Relaxed point defects in Cu2CdSnSe3Te (Cm)

Each is one defect in a periodic cell, named by the atoms that it adds and removes. Nearby atoms may have rearranged, and its site needn't be the most stable one. Unless it was free, the lattice is the bulk crystal's, which may come from another functional.

Cu in place of one Sn atom (Cd6Cu13Se18Sn5Te6, charge -2, atomic moments summing to 0.8 μB), relaxed in r2SCAN:
48
Lattice="4.1729 -8.4079 5.8414 -4.1729 -8.4079 -5.8414 8.4723 4.2039 -5.8639" pbc="T T T"
Te 4.265 -4.198 -10.375
Sn 6.294 -8.391 -8.687
Se 6.362 -6.353 -7.082
Se 6.365 -2.046 -7.085
Se 2.165 -6.23 -7.047
Cu 4.259 -2.228 -5.854
Cu 4.271 -10.552 -5.8
Cu 0.055 -6.479 -5.806
Cu 4.277 -6.264 -5.793
Te -0.01 -4.208 -4.553
Te 8.382 -4.209 -4.581
Se 4.226 -12.595 -4.48
Se 8.439 -8.396 -4.492
Se 4.232 -4.218 -4.476
Te 4.192 -0.007 -4.519
Se 8.447 -0.014 -4.489
Se 0.197 -8.396 -4.398
Te 4.019 -8.406 -4.433
Cd -1.873 -8.418 -2.861
Cd 6.268 -8.409 -2.895
Sn 10.455 -8.416 -2.859
Cd 10.6 -4.195 -2.856
Sn 6.246 -12.606 -2.841
Cu 2.012 -8.392 -2.814
Sn 6.245 -4.196 -2.827
Cd 6.393 -0.002 -2.761
Cd 2.156 -12.462 -2.717
Cd 2.163 -4.343 -2.724
Se 2.077 -10.283 -1.301
Se 2.089 -6.51 -1.299
Se 10.53 -2.046 -1.252
Se 2.124 -14.738 -1.228
Se 6.308 -10.561 -1.231
Se 10.527 -6.355 -1.244
Se 6.3 -6.256 -1.231
Se 6.312 -2.164 -1.185
Se 2.116 -2.064 -1.233
Cu 0.066 -10.636 -0.056
Cu 4.124 -10.404 -0.072
Cu 4.133 -6.424 -0.06
Cu 0.071 -6.188 -0.051
Cu 0.009 -14.594 -0.001
Cu 8.409 -6.188 0.004
Cu 0.009 -2.213 0.003
Cu 4.193 -1.926 0.075
Se 4.203 -8.42 1.324
Te 4.161 -4.212 1.293
Sn 6.173 -8.399 3.029

Cd in place of one Se atom (Cd7Cu12Se17Sn6Te6, charge +2), relaxed in r2SCAN:
48
Lattice="4.1729 -8.4079 5.8414 -4.1729 -8.4079 -5.8414 8.4723 4.2039 -5.8639" pbc="T T T"
Te 4.195 -4.29 -10.381
Sn 6.304 -8.467 -8.676
Cd 6.407 -4.288 -8.695
Se 6.337 -6.417 -7.087
Se 2.106 -6.281 -7.099
Se 6.447 -2.092 -7.123
Cu 4.206 -6.285 -5.951
Cu 8.419 -6.499 -5.857
Cu 0.054 -6.447 -5.871
Cu 4.272 -10.721 -5.811
Cu 4.679 -2.275 -5.564
Te 4.179 -8.477 -4.564
Te 8.426 -4.271 -4.567
Te 0.004 -4.224 -4.556
Te 4.147 -0.006 -4.592
Se 4.316 -12.708 -4.476
Se 8.453 -8.504 -4.525
Se 0.019 -8.409 -4.486
Se 4.227 -4.329 -4.484
Se 8.466 -0.062 -4.473
Cd 2.217 -12.69 -2.867
Sn 10.445 -8.421 -2.851
Cd 6.384 -8.302 -2.895
Sn 6.269 -4.185 -2.854
Sn 2.007 -8.416 -2.834
Cd 2.168 -4.219 -2.755
Cd 10.589 -4.215 -2.789
Sn 2.007 -0.035 -2.778
Cd 6.408 -0.046 -2.806
Sn 6.261 -12.509 -2.736
Se 2.012 -10.514 -1.283
Se 2.111 -14.795 -1.222
Se 2.104 -6.393 -1.219
Se 10.575 -6.394 -1.231
Se 6.321 -6.241 -1.237
Se 6.33 -2.182 -1.203
Se 2.104 -2.07 -1.183
Se 10.533 -2.081 -1.214
Cd 6.29 -10.274 -0.717
Cu 4.222 -6.34 -0.062
Cu 8.454 -6.212 -0.106
Cu 0.014 -14.716 0.009
Cu 0.035 -6.246 0.033
Cu 0.014 -2.31 0.009
Cu 4.228 -1.976 -0.001
Cu 3.751 -10.34 0.307
Se 4.205 -8.311 1.344
Te 4.156 -4.189 1.294

Cd in place of one Se atom (Cd7Cu12Se17Sn6Te6, charge -2), loosely relaxed in r2SCAN:
48
Lattice="4.1729 -8.4079 5.8414 -4.1729 -8.4079 -5.8414 8.4723 4.2039 -5.8639" pbc="T T T"
Te 4.202 -4.285 -10.398
Sn 6.315 -8.424 -8.673
Cd 6.378 -4.265 -8.691
Sn 2.067 -4.262 -8.503
Se 2.034 -6.601 -7.241
Se 6.571 -2.025 -7.207
Se 6.305 -6.385 -7.057
Se 6.391 -10.439 -7.039
Cu 4.103 -6.276 -6.054
Cu 0.039 -6.465 -5.905
Cu 8.499 -10.434 -5.799
Cu 4.351 -10.602 -5.74
Cu 8.364 -6.445 -5.728
Cu 4.798 -2.055 -5.684
Se 3.667 -4.031 -5.254
Te 0.037 -4.201 -4.61
Se 4.332 -12.656 -4.5
Te 4.272 -8.353 -4.483
Te 8.193 -4.214 -4.465
Se 8.524 -0.07 -4.526
Te 4.245 0.062 -4.524
Se 8.318 -8.469 -4.414
Se 0.03 -8.409 -4.449
Sn 10.444 -8.38 -2.952
Cd 2.285 -12.647 -2.861
Cd 2.422 -4.201 -2.905
Sn 2.054 -8.418 -2.834
Sn 5.775 -4.308 -2.775
Cd 10.37 -4.192 -2.756
Cd 6.456 -0.343 -2.844
Sn 2.04 -0.043 -2.813
Cd 6.273 -8.512 -2.443
Se 2.204 -6.35 -1.26
Se 10.657 -6.402 -1.259
Se 2.091 -14.785 -1.229
Se 1.959 -10.491 -1.23
Se 2.198 -2.106 -1.237
Se 6.464 -6.251 -1.104
Se 6.441 -2.274 -1.127
Cd 6.274 -10.566 -0.693
Cu 8.608 -6.167 -0.061
Cu 4.33 -6.419 -0.027
Cu 0.14 -6.284 0.019
Cu 0.103 -2.268 0.007
Cu 4.322 -1.981 -0.003
Cu 3.786 -10.276 0.285
Te 4.18 -4.199 1.319
Se 4.091 -8.298 1.499

Cd in place of one Se atom (Cd7Cu12Se17Sn6Te6, charge -4), relaxed in r2SCAN:
48
Lattice="4.1729 -8.4079 5.8414 -4.1729 -8.4079 -5.8414 8.4723 4.2039 -5.8639" pbc="T T T"
Te 4.256 -4.261 -10.43
Sn 6.327 -8.421 -8.678
Cd 6.425 -4.231 -8.719
Sn 2.127 -4.285 -8.521
Se 2.105 -6.639 -7.287
Se 6.564 -2.09 -7.183
Se 6.367 -10.451 -7.054
Se 6.328 -6.351 -7.106
Cu 4.15 -6.306 -6.06
Cu 0.063 -6.395 -6.04
Cu 8.441 -10.363 -5.779
Cu 4.34 -10.522 -5.723
Cu 8.352 -6.434 -5.73
Cu 4.746 -2.001 -5.747
Se 3.865 -4.062 -5.22
Te 0.164 -4.047 -4.911
Se -0.005 -8.32 -4.565
Se 8.551 -0.085 -4.56
Se 4.337 -12.588 -4.47
Te 4.26 0.077 -4.522
Se 8.229 -8.429 -4.381
Te 4.37 -8.315 -4.422
Te 8.207 -4.222 -4.42
Cd 2.334 -4.187 -3.031
Sn 2.032 -8.379 -2.892
Cd 6.485 -0.379 -2.906
Cd 2.281 -12.573 -2.835
Sn 5.759 -4.321 -2.756
Cd 10.37 -4.231 -2.716
Cd 6.348 -8.587 -2.332
Se 2.189 -6.272 -1.317
Se 2.154 -2.15 -1.291
Se 2.034 -14.674 -1.211
Se 1.924 -10.448 -1.233
Se 10.603 -6.374 -1.21
Se 6.443 -6.268 -1.064
Se 6.436 -2.25 -1.12
Cd 6.304 -10.699 -0.68
Cu 4.273 -1.924 -0.067
Cu 0.143 -6.324 -0.01
Cu 4.274 -6.337 -0.027
Cu 8.569 -6.123 0.007
Cu 0.076 -2.267 -0.015
Cu 3.84 -10.102 0.145
Te 4.2 -4.121 1.308
Se 4.021 -8.216 1.488
Sn 2.052 -12.588 2.845
Sn 6.173 -8.393 3.039

Cd in place of one Se atom (Cd7Cu12Se17Sn6Te6, charge +1, atomic moments summing to 0.7 μB), relaxed in r2SCAN:
48
Lattice="4.1729 -8.4079 5.8414 -4.1729 -8.4079 -5.8414 8.4723 4.2039 -5.8639" pbc="T T T"
Te 4.179 -4.28 -10.376
Sn 6.299 -8.46 -8.682
Cd 6.384 -4.287 -8.705
Se 6.342 -6.414 -7.088
Se 2.126 -6.313 -7.086
Se 6.441 -2.09 -7.135
Se 6.355 -10.471 -7.048
Cu 0.052 -6.46 -5.888
Cu 8.424 -6.509 -5.855
Cu 4.223 -6.316 -5.929
Cu 4.26 -10.732 -5.833
Cu 8.489 1.917 -5.83
Cu 4.672 -2.238 -5.564
Te 8.421 -4.275 -4.564
Te 0.012 -4.221 -4.589
Te 4.182 0.014 -4.551
Se 4.306 -12.73 -4.514
Te 4.202 -8.504 -4.543
Se 8.449 -8.506 -4.517
Se 0.016 -8.408 -4.479
Se 4.24 -4.32 -4.519
Se 8.473 -0.075 -4.491
Cd 2.239 -12.692 -2.881
Sn 10.451 -8.415 -2.865
Sn 6.259 -4.17 -2.858
Sn 2.014 -8.427 -2.839
Cd 6.395 -8.35 -2.832
Cd 2.182 -4.223 -2.786
Cd 10.564 -4.21 -2.757
Sn 2.019 -0.039 -2.781
Cd 6.43 -0.029 -2.795
Sn 6.227 -12.503 -2.713
Se 2.023 -10.519 -1.275
Se 6.307 -6.214 -1.263
Se 2.107 -14.795 -1.227
Se 2.106 -6.392 -1.232
Se 10.58 -6.405 -1.227
Se 6.322 -2.172 -1.211
Se 2.105 -2.086 -1.199
Cd 6.276 -10.237 -0.714
Cu 4.221 -6.346 -0.063
Cu 8.442 -6.236 -0.128
Cu 0.014 -14.712 0.005
Cu 0.031 -6.262 0.016
Cu 4.22 -1.976 0.001
Cu 3.76 -10.313 0.324
Te 4.154 -4.188 1.301
Se 4.179 -8.287 1.394

Cd in place of one Se atom (Cd7Cu12Se17Sn6Te6, charge -1, atomic moments summing to 0.7 μB), loosely relaxed in r2SCAN:
48
Lattice="4.1729 -8.4079 5.8414 -4.1729 -8.4079 -5.8414 8.4723 4.2039 -5.8639" pbc="T T T"
Te 4.211 -4.279 -10.391
Sn 6.315 -8.437 -8.667
Cd 6.402 -4.27 -8.684
Sn 2.057 -4.213 -8.588
Se 2.017 -6.505 -7.273
Se 6.584 -2.034 -7.194
Se 6.311 -6.393 -7.06
Se 6.392 -10.46 -7.046
Cu 4.096 -6.268 -6.088
Cu 0.047 -6.445 -5.905
Cu 4.342 -10.604 -5.753
Cu 8.494 -10.439 -5.799
Cu 8.369 -6.443 -5.733
Cu 4.813 -2.093 -5.681
Se 3.678 -4.051 -5.2
Te 0.026 -4.209 -4.577
Se 4.301 -12.653 -4.512
Se 0.038 -8.395 -4.458
Te 4.255 -8.352 -4.503
Te 8.212 -4.219 -4.462
Se 8.519 -0.059 -4.512
Te 4.209 0.029 -4.539
Se 8.332 -8.472 -4.423
Sn 10.435 -8.387 -2.925
Cd 2.385 -4.204 -2.869
Cd 6.443 -0.302 -2.856
Cd 2.251 -12.648 -2.846
Sn 2.055 -8.41 -2.833
Sn 5.791 -4.31 -2.776
Cd 10.404 -4.204 -2.782
Sn 2.032 -0.046 -2.795
Cd 6.29 -8.507 -2.519
Se 2.092 -14.787 -1.224
Se 1.968 -10.489 -1.23
Se 2.209 -6.356 -1.241
Se 10.647 -6.398 -1.246
Se 2.196 -2.096 -1.211
Se 6.468 -6.293 -1.093
Se 6.432 -2.239 -1.136
Cd 6.309 -10.588 -0.678
Cu 4.335 -6.406 -0.012
Cu 0.145 -6.276 0.039
Cu 8.592 -6.19 -0.038
Cu 0.097 -2.276 0.001
Cu 4.328 -1.972 0.008
Cu 3.78 -10.305 0.301
Te 4.173 -4.196 1.31
Se 4.126 -8.315 1.467

Cd in place of one Te atom (Cd7Cu12Se18Sn6Te5, charge -2), loosely relaxed in r2SCAN:
48
Lattice="4.1729 -8.4079 5.8414 -4.1729 -8.4079 -5.8414 8.4723 4.2039 -5.8639" pbc="T T T"
Cd 4.221 -4.244 -10.913
Cd 6.18 -4.239 -9.054
Sn 6.247 -8.374 -8.677
Se 6.244 -6.265 -7.183
Se 6.292 -2.349 -7.17
Se 2.031 -6.189 -7.056
Cu 8.284 -6.496 -5.873
Cu 4.169 -6.204 -5.904
Cu 4.208 -2.266 -5.926
Cu 8.363 -2.118 -5.917
Cu 4.222 -10.609 -5.774
Cu -0.002 -6.389 -5.735
Te 4.252 0.011 -4.679
Se 0.055 -8.457 -4.506
Se 8.396 -8.501 -4.531
Te 4.204 -8.371 -4.522
Te 8.422 -4.298 -4.511
Se 4.214 -4.231 -4.501
Se 8.425 -0.093 -4.517
Te -0.278 -4.219 -4.381
Se 4.097 -12.527 -4.347
Sn 6.372 -12.535 -2.94
Cd 2.065 -4.293 -2.93
Cd 6.402 -8.469 -2.771
Sn 2.007 -8.428 -2.835
Sn 6.22 -4.2 -2.846
Cd 6.335 0.11 -2.785
Cd 2.081 -12.576 -2.721
Sn 10.186 -8.304 -2.437
Se 2.276 -2.098 -1.355
Se 6.369 -2.125 -1.28
Se 2.13 -14.803 -1.225
Se 6.19 -10.567 -1.161
Se 1.977 -10.427 -1.169
Se 2.072 -6.38 -1.23
Se 6.385 -6.226 -1.224
Se 10.476 -2.037 -1.227
Se 10.811 -5.793 -0.777
Cu 0.021 -14.359 -0.325
Cu 0.298 -2.531 -0.181
Cu 4.234 -6.413 -0.068
Cu 4.306 -2.028 -0.008
Cu 4.084 -10.489 0.059
Cu 8.482 -6.052 0.102
Se 4.201 -8.412 1.296
Te 4.118 -4.226 1.308
Sn 6.248 -8.406 2.906
Cd 2.191 -8.375 3.038

Cd in place of one Te atom (Cd7Cu12Se18Sn6Te5, charge -1, atomic moments summing to 0.7 μB), loosely relaxed in r2SCAN:
48
Lattice="4.1729 -8.4079 5.8414 -4.1729 -8.4079 -5.8414 8.4723 4.2039 -5.8639" pbc="T T T"
Cd 4.239 -4.303 -10.882
Cd 6.18 -4.172 -8.978
Sn 6.263 -8.37 -8.669
Se 6.248 -6.265 -7.164
Se 6.292 -10.448 -7.054
Se 2.038 -6.175 -7.059
Se 6.306 -2.18 -7.145
Cu 8.302 -6.47 -5.878
Cu 4.167 -6.206 -5.899
Cu 4.225 -2.236 -5.896
Cu 8.388 -2.077 -5.903
Cu 4.219 -10.613 -5.773
Cu 0.001 -6.437 -5.769
Te 4.22 0.009 -4.614
Se 8.394 -8.466 -4.533
Se 0.035 -8.447 -4.476
Te 4.202 -8.375 -4.527
Te 8.408 -4.268 -4.525
Te -0.147 -4.215 -4.49
Se 4.236 -4.219 -4.509
Se 8.414 -0.082 -4.47
Se 4.059 -12.549 -4.373
Sn 6.32 -12.572 -2.994
Cd 2.127 -4.277 -2.891
Cd 6.385 -8.45 -2.765
Sn 2.015 -8.416 -2.836
Sn 6.224 -4.189 -2.837
Cd 10.637 -4.179 -2.822
Cd 6.326 0.09 -2.75
Cd 2.067 -12.582 -2.71
Sn 10.345 -8.285 -2.654
Se 2.234 -2.085 -1.306
Se 2.098 -14.825 -1.225
Se 6.248 -10.59 -1.212
Se 1.996 -10.418 -1.18
Se 2.084 -6.373 -1.221
Se 6.364 -6.229 -1.232
Se 6.342 -2.132 -1.246
Se 10.723 -5.961 -0.87
Cu -0.004 -14.39 -0.278
Cu 0.228 -2.566 -0.191
Cu 4.238 -6.425 -0.052
Cu 4.142 -10.455 0.003
Cu 4.29 -2.023 0.032
Cu 8.447 -6.094 0.104
Se 4.19 -8.424 1.307
Te 4.114 -4.238 1.316
Sn 6.217 -8.424 2.926

Cd in place of one Sn atom (Cd7Cu12Se18Sn5Te6, charge -2), loosely relaxed in r2SCAN:
48
Lattice="4.1729 -8.4079 5.8414 -4.1729 -8.4079 -5.8414 8.4723 4.2039 -5.8639" pbc="T T T"
Te 4.239 -4.199 -10.39
Sn 6.303 -8.382 -8.686
Sn 6.302 -0.017 -8.693
Se 6.374 -6.333 -7.092
Se 6.358 -2.051 -7.076
Se 2.152 -6.209 -7.048
Cu 4.282 -10.61 -5.853
Cu 0.029 -6.412 -5.857
Cu 4.26 -2.219 -5.854
Cu 8.471 -1.963 -5.852
Cu 8.469 1.988 -5.864
Cu 8.473 -6.45 -5.848
Cu 4.275 -6.201 -5.838
Te 4.193 -8.408 -4.569
Te 8.396 -4.207 -4.571
Se 4.232 -12.609 -4.493
Se 0.028 -8.398 -4.547
Se 8.448 -8.431 -4.46
Te 0 -4.219 -4.52
Se 4.239 -4.201 -4.479
Te 4.197 -0.004 -4.523
Se 8.434 0.016 -4.455
Cd -1.934 -8.406 -2.865
Sn 6.233 -12.597 -2.842
Cd 2.166 -12.517 -2.752
Cd 2.013 -8.399 -2.809
Cd 6.312 -8.413 -2.845
Sn 6.244 -4.2 -2.834
Cd 2.179 -4.291 -2.746
Cd 6.382 0.012 -2.745
Se 10.543 -2.056 -1.277
Se 2.095 -14.749 -1.249
Se 6.313 -10.565 -1.218
Se 2.084 -10.474 -1.167
Se 10.527 -6.363 -1.249
Se 2.09 -6.331 -1.164
Se 6.315 -6.249 -1.231
Se 6.315 -2.174 -1.204
Se 2.087 -2.051 -1.245
Cu -0.002 -14.599 -0.006
Cu 4.188 -10.425 -0.015
Cu 4.201 -6.409 -0.019
Cu 8.421 -6.195 -0.006
Cu 4.184 -1.99 0.006
Se 4.213 -8.418 1.321
Te 4.165 -4.203 1.311
Cd 2.145 -8.412 3.003
Sn 6.175 -8.4 3.022

Cd in place of one Sn atom (Cd7Cu12Se18Sn5Te6, charge -1, atomic moments summing to 0.8 μB), loosely relaxed in r2SCAN:
48
Lattice="4.1729 -8.4079 5.8414 -4.1729 -8.4079 -5.8414 8.4723 4.2039 -5.8639" pbc="T T T"
Te 4.237 -4.198 -10.394
Sn 6.292 -8.385 -8.688
Se 6.377 -6.336 -7.092
Se 6.357 -2.051 -7.077
Se 2.15 -6.21 -7.049
Cu 4.285 -10.616 -5.86
Cu 0.027 -6.415 -5.857
Cu 4.259 -2.224 -5.851
Cu 8.476 -1.964 -5.856
Cu 8.47 1.989 -5.864
Cu 8.48 -6.454 -5.844
Cu 4.282 -6.203 -5.845
Te 4.193 -8.411 -4.57
Te 8.393 -4.206 -4.572
Se 4.229 -12.604 -4.49
Se 0.025 -8.395 -4.537
Se 8.44 -8.43 -4.46
Te 0.001 -4.222 -4.518
Se 4.235 -4.21 -4.481
Te 4.2 -0.004 -4.528
Se 8.43 0.014 -4.466
Cd -1.949 -8.402 -2.856
Cd 10.611 -4.21 -2.856
Sn 6.237 -12.595 -2.844
Cd 2.166 -12.521 -2.755
Cd 2.024 -8.398 -2.808
Cd 6.309 -8.413 -2.839
Sn 10.46 -8.421 -2.844
Sn 6.245 -4.204 -2.836
Cd 2.181 -4.288 -2.744
Cd 6.384 0.012 -2.75
Se 10.547 -2.055 -1.277
Se 2.094 -14.749 -1.248
Se 6.312 -10.567 -1.216
Se 2.084 -10.476 -1.165
Se 10.527 -6.361 -1.246
Se 2.095 -6.332 -1.159
Se 6.314 -6.249 -1.227
Se 6.32 -2.174 -1.208
Se 2.085 -2.05 -1.247
Cu 0.001 -14.595 -0.005
Cu 4.184 -10.424 -0.016
Cu 4.201 -6.415 -0.01
Cu 8.421 -6.19 -0.004
Cu 4.187 -1.971 -0.007
Se 4.216 -8.422 1.333
Te 4.168 -4.19 1.3
Sn 6.189 -8.4 3.019

Sn in place of one Se atom (Cd6Cu12Se17Sn7Te6, charge -2), loosely relaxed in r2SCAN:
48
Lattice="4.1729 -8.4079 5.8414 -4.1729 -8.4079 -5.8414 8.4723 4.2039 -5.8639" pbc="T T T"
Te 4.239 -4.3 -10.436
Sn 6.293 -8.437 -8.667
Sn 2.08 -4.212 -8.66
Cd 6.377 -4.208 -8.644
Se 2.21 -6.41 -7.216
Se 6.346 -6.384 -7.083
Se 6.375 -10.457 -7.025
Se 6.374 -2.158 -6.992
Cu 0.125 -6.26 -5.996
Cu 4.235 -6.263 -5.892
Cu 4.271 -10.696 -5.835
Cu 8.392 -6.501 -5.777
Cu 8.468 -10.395 -5.747
Cu 4.433 -2.313 -5.677
Te 0.28 -3.837 -5.02
Te 4.17 -8.46 -4.57
Se 8.524 -0.076 -4.559
Se 4.261 -12.723 -4.545
Se -0.038 -8.226 -4.542
Se 4.316 -4.312 -4.473
Te 8.431 -4.266 -4.487
Te 4.226 -0.054 -4.503
Se 8.385 -8.445 -4.354
Sn -1.95 -4.384 -2.968
Sn 1.973 -8.337 -2.908
Cd 2.149 -4.143 -2.947
Cd 6.489 -0.147 -2.862
Cd 2.248 -12.562 -2.832
Sn 6.247 -4.292 -2.762
Cd 6.248 -8.502 -2.667
Cd 10.547 -4.288 -2.662
Se 1.947 -10.363 -1.268
Se 10.522 -6.508 -1.268
Se 2.087 -6.282 -1.304
Se 2.088 -2.038 -1.273
Se 2.08 -14.685 -1.189
Se 6.314 -6.294 -1.156
Se 6.314 -2.202 -1.195
Sn 6.36 -10.629 -0.901
Cu 3.984 -9.911 -0.087
Cu -0.021 -2.293 -0.055
Cu 0.029 -6.295 -0.014
Cu 4.172 -6.252 -0.034
Cu 8.461 -6.306 -0.03
Cu 4.181 -1.854 -0.011
Te 4.15 -4.071 1.324
Se 4.116 -8.156 1.479
Sn 6.209 -8.334 3.038

Sn in place of one Se atom (Cd6Cu12Se17Sn7Te6, charge -1, atomic moments summing to 0.7 μB), relaxed in r2SCAN:
48
Lattice="4.1729 -8.4079 5.8414 -4.1729 -8.4079 -5.8414 8.4723 4.2039 -5.8639" pbc="T T T"
Te 4.217 -4.272 -10.425
Sn 6.293 -8.422 -8.686
Cd 6.384 -4.212 -8.674
Se 2.2 -6.388 -7.217
Se 6.345 -6.373 -7.095
Se 6.395 -2.097 -7.064
Se 6.371 -10.433 -7.035
Cu 0.129 -6.308 -5.979
Cu 4.232 -6.256 -5.911
Cu 4.273 -10.702 -5.841
Cu 8.487 -10.411 -5.795
Cu 8.4 -6.493 -5.798
Cu 4.48 -2.28 -5.672
Te 0.216 -3.961 -4.859
Se 4.265 -12.724 -4.557
Te 4.165 -8.458 -4.587
Se 8.514 -0.065 -4.559
Se -0.018 -8.258 -4.531
Se 4.325 -4.302 -4.482
Te 8.432 -4.256 -4.514
Te 4.232 -0.024 -4.504
Se 8.356 -8.455 -4.41
Sn -2.071 -4.289 -2.97
Cd 2.247 -12.587 -2.856
Sn 1.991 -8.349 -2.899
Cd 2.21 -4.149 -2.882
Cd 6.484 -0.131 -2.852
Sn 6.231 -12.6 -2.818
Sn 6.271 -4.273 -2.786
Cd 6.224 -8.516 -2.666
Cd 10.537 -4.24 -2.676
Se 1.968 -10.399 -1.277
Se 10.548 -6.471 -1.268
Se 2.105 -6.308 -1.284
Se 2.092 -2.026 -1.259
Se 2.106 -14.709 -1.211
Se 6.327 -6.278 -1.184
Se 6.322 -2.204 -1.21
Sn 6.321 -10.621 -0.837
Cu 8.468 -6.297 -0.058
Cu 0.032 -6.283 -0.014
Cu 4.198 -6.265 -0.033
Cu -0.01 -2.268 -0.023
Cu 4.19 -1.864 -0.019
Cu 3.912 -10.041 0.064
Te 4.157 -4.081 1.307
Se 4.122 -8.175 1.471
Sn 6.21 -8.352 3.027

Sn in place of one Te atom (Cd6Cu12Se18Sn7Te5, charge -2), loosely relaxed in r2SCAN:
48
Lattice="4.1729 -8.4079 5.8414 -4.1729 -8.4079 -5.8414 8.4723 4.2039 -5.8639" pbc="T T T"
Sn 4.19 -4.209 -10.736
Cd 6.25 -4.253 -8.866
Sn 6.137 -8.496 -8.636
Se 6.29 -2.15 -7.176
Se 6.31 -6.316 -7.148
Se 2.106 -6.219 -7.093
Se 6.48 -10.507 -6.927
Cu 8.401 -6.34 -5.933
Cu 4.229 -6.216 -5.907
Cu 4.237 -2.255 -5.887
Cu 4.319 -10.668 -5.808
Cu 0.065 -6.39 -5.798
Te 4.217 -8.412 -4.556
Se 8.386 -8.353 -4.591
Se 8.39 -0.119 -4.611
Te 4.198 -0.02 -4.583
Se 0.038 -8.418 -4.497
Te -0.134 -4.205 -4.457
Se 4.25 -4.239 -4.496
Te 8.451 -4.216 -4.475
Se 4.162 -12.595 -4.379
Sn 6.37 -12.587 -2.947
Sn 2.03 -8.413 -2.862
Cd 2.133 -4.237 -2.856
Cd 2.084 -12.573 -2.786
Cd 6.417 -8.447 -2.799
Sn 6.243 -4.211 -2.825
Cd 6.404 0.047 -2.83
Sn 10.28 -8.273 -2.707
Cd 10.634 -4.207 -2.699
Se 2.232 -2.065 -1.273
Se 2.172 -14.747 -1.231
Se 6.257 -10.583 -1.211
Se 2.065 -10.418 -1.207
Se 2.106 -6.381 -1.238
Se 6.367 -6.252 -1.207
Se 6.395 -2.149 -1.242
Se 10.739 -6.207 -0.957
Cu -0.067 -6.317 -0.125
Cu 0.12 -14.526 0.01
Cu 4.163 -10.426 0.034
Cu 4.23 -6.414 -0.001
Cu 0.249 -2.328 0.045
Cu 4.309 -2.011 0.011
Cu 8.493 -6.144 0.065
Te 4.067 -4.208 1.337
Se 4.179 -8.408 1.376
Sn 6.214 -8.39 2.995

Sn in place of one Te atom (Cd6Cu12Se18Sn7Te5, charge -1, atomic moments summing to 0.7 μB), loosely relaxed in r2SCAN:
48
Lattice="4.1729 -8.4079 5.8414 -4.1729 -8.4079 -5.8414 8.4723 4.2039 -5.8639" pbc="T T T"
Sn 4.262 -4.211 -10.719
Sn 2.232 -4.186 -8.775
Cd 6.248 -4.23 -8.817
Sn 6.223 -8.404 -8.668
Se 6.317 -6.323 -7.103
Se 2.106 -6.217 -7.077
Se 6.331 -2.115 -7.108
Se 6.398 -10.445 -7.037
Cu 8.386 -6.418 -5.85
Cu 4.219 -6.216 -5.88
Cu 4.244 -2.232 -5.868
Cu 8.427 -2.037 -5.891
Cu 4.295 -10.648 -5.816
Cu 0.055 -6.437 -5.819
Te 4.202 0 -4.578
Se 0.035 -8.426 -4.465
Te 4.206 -8.411 -4.535
Se 8.4 -8.416 -4.501
Te -0.094 -4.224 -4.504
Se 4.25 -4.228 -4.501
Te 8.425 -4.219 -4.508
Se 8.415 -0.037 -4.526
Se 4.208 -12.589 -4.4
Cd 2.14 -12.565 -2.791
Sn 2.027 -8.418 -2.834
Sn 10.38 -8.38 -2.766
Cd 2.155 -4.249 -2.849
Sn 6.234 -4.203 -2.826
Cd 10.626 -4.2 -2.753
Cd 6.366 0.049 -2.788
Cd 6.367 -8.452 -2.747
Se 2.217 -2.065 -1.27
Se 2.152 -14.76 -1.241
Se 6.267 -10.602 -1.194
Se 2.043 -10.433 -1.185
Se 2.104 -6.376 -1.22
Se 6.355 -6.239 -1.209
Se 6.377 -2.149 -1.238
Se 10.639 -6.306 -1.118
Cu 0.067 -14.497 -0.091
Cu 0.164 -2.34 -0.075
Cu 4.159 -10.422 0.02
Cu 4.232 -6.423 -0.007
Cu 8.474 -6.135 0.05
Cu 4.301 -1.997 0.015
Te 4.118 -4.21 1.318
Se 4.187 -8.413 1.364
Sn 6.216 -8.401 2.983

Sn in place of one Cu atom (Cd6Cu11Se18Sn7Te6, charge +3), loosely relaxed in r2SCAN:
48
Lattice="4.1729 -8.4079 5.8414 -4.1729 -8.4079 -5.8414 8.4723 4.2039 -5.8639" pbc="T T T"
Te 4.262 -4.393 -10.274
Sn 6.295 -8.282 -8.776
Sn 6.41 -0.018 -8.613
Se 6.328 -6.359 -7.05
Se 2.146 -6.256 -7.051
Se 6.35 -2.036 -7.017
Sn 8.464 -10.423 -5.853
Cu 4.21 -10.633 -5.798
Cu 0.095 -6.409 -5.786
Cu 4.233 -6.179 -5.827
Cu 4.266 -2.215 -5.806
Te 4.19 -8.399 -4.558
Te -0.006 -4.174 -4.559
Te 8.386 -4.183 -4.567
Te 4.216 0.015 -4.561
Se 4.26 -12.638 -4.519
Se 0.037 -8.421 -4.488
Se 4.248 -4.203 -4.484
Se 8.431 0.009 -4.502
Se 8.443 -8.258 -4.393
Cd 2.164 -12.46 -2.901
Sn 2.022 -0.126 -2.924
Sn 2.031 -8.382 -2.833
Cd 2.193 -4.231 -2.803
Sn 6.239 -4.196 -2.837
Cd 6.379 -0.018 -2.789
Sn 6.133 -12.592 -2.749
Cd -1.891 -8.374 -2.696
Cd 6.244 -8.395 -2.702
Se 10.378 -2.063 -1.355
Se 2.251 -14.763 -1.344
Se 6.345 -10.558 -1.181
Se 2.099 -10.425 -1.225
Se 2.098 -6.364 -1.217
Se 10.517 -6.363 -1.226
Se 6.324 -6.216 -1.211
Se 6.328 -2.162 -1.219
Se 2.129 -2.053 -1.22
Cu 4.217 -6.427 -0.053
Cu 0.016 -2.3 -0.112
Cu -0.014 -10.561 -0.049
Cu 4.215 -10.383 -0.034
Cu 0.007 -6.176 -0.01
Cu 8.419 -6.204 -0.022
Cu 4.23 -1.988 -0.007
Te 4.153 -4.221 1.242
Se 4.195 -8.399 1.311
Cd 2.136 -8.539 2.941
